Relaxed surfaces of InNb2O6 (C2/m)

Miller indices refer to the conventional cell with roughly a = 10.2 Å, b = 3.9 Å, c = 7.3 Å, beta = 116.2°. A slab's termination, or an adsorbate's site, needn't be the most stable one. Unless it was free, the lattice is the bulk crystal's, which may come from another functional.

A (001) slab (4 In, 8 Nb and 24 O atoms), relaxed in r2SCAN with the first 10 atoms held:
36
Lattice="5.3617 0 0 2.7091 7.1248 0 0 0 27.5257" pbc="T T F"
O 3.234 2.848 11.804
O 4.588 6.41 11.804
O 4.768 0.226 13.045
O 6.123 3.788 13.045
In 4.314 2.437 13.763
In 5.669 5.999 13.763
O 2.506 1.086 14.481
O 3.861 4.648 14.481
O 5.395 2.026 15.722
O 6.75 5.588 15.722
In 2.784 7.12 7.054
O 4.675 2.015 8.043
O 6.183 6.082 8.045
O 3.761 6.714 9.418
O 2.438 3.159 9.456
Nb 4.148 2.484 9.649
Nb 5.512 6.078 9.66
O 5.241 4.128 10.053
O 3.831 0.579 10.24
O 5.844 1.856 11.04
O 7.192 5.42 11.042
Nb 1.562 3.484 11.303
Nb 2.899 7.053 11.335
Nb 1.723 1.383 16.19
Nb 3.06 4.952 16.223
O 2.792 3.016 16.484
O 4.14 6.58 16.486
O 3.443 0.732 17.286
O 4.743 4.309 17.473
Nb 4.472 2.359 17.866
Nb 5.835 5.952 17.877
O 0.861 1.723 18.107
O 2.184 5.277 18.07
O 3.8 2.354 19.481
O 5.309 6.421 19.483
In 1.838 1.316 20.471

A (001) slab (2 In, 4 Nb and 12 O atoms), relaxed in r2SCAN with the first 7 atoms held:
18
Lattice="3.8113 0 0 -1.9056 5.0116 0 0 0 26.8075" pbc="T T F"
O 0 4.784 11.042
Nb 0 0.193 11.391
O 0 2.011 11.804
O 1.906 4.377 13.045
In 0 3.167 13.763
O 1.906 1.956 14.481
O 0 4.323 15.722
In 0 0.098 7.23
O 0 3.779 8.121
O 0 1.168 9.343
Nb 0 2.981 9.748
O 1.906 3.385 10.135
Nb 1.906 1.074 16.368
O 0 1.548 16.491
O 1.906 2.914 17.435
Nb 0 3.285 17.98
O 1.906 0.194 18.074
O 0 2.714 19.566
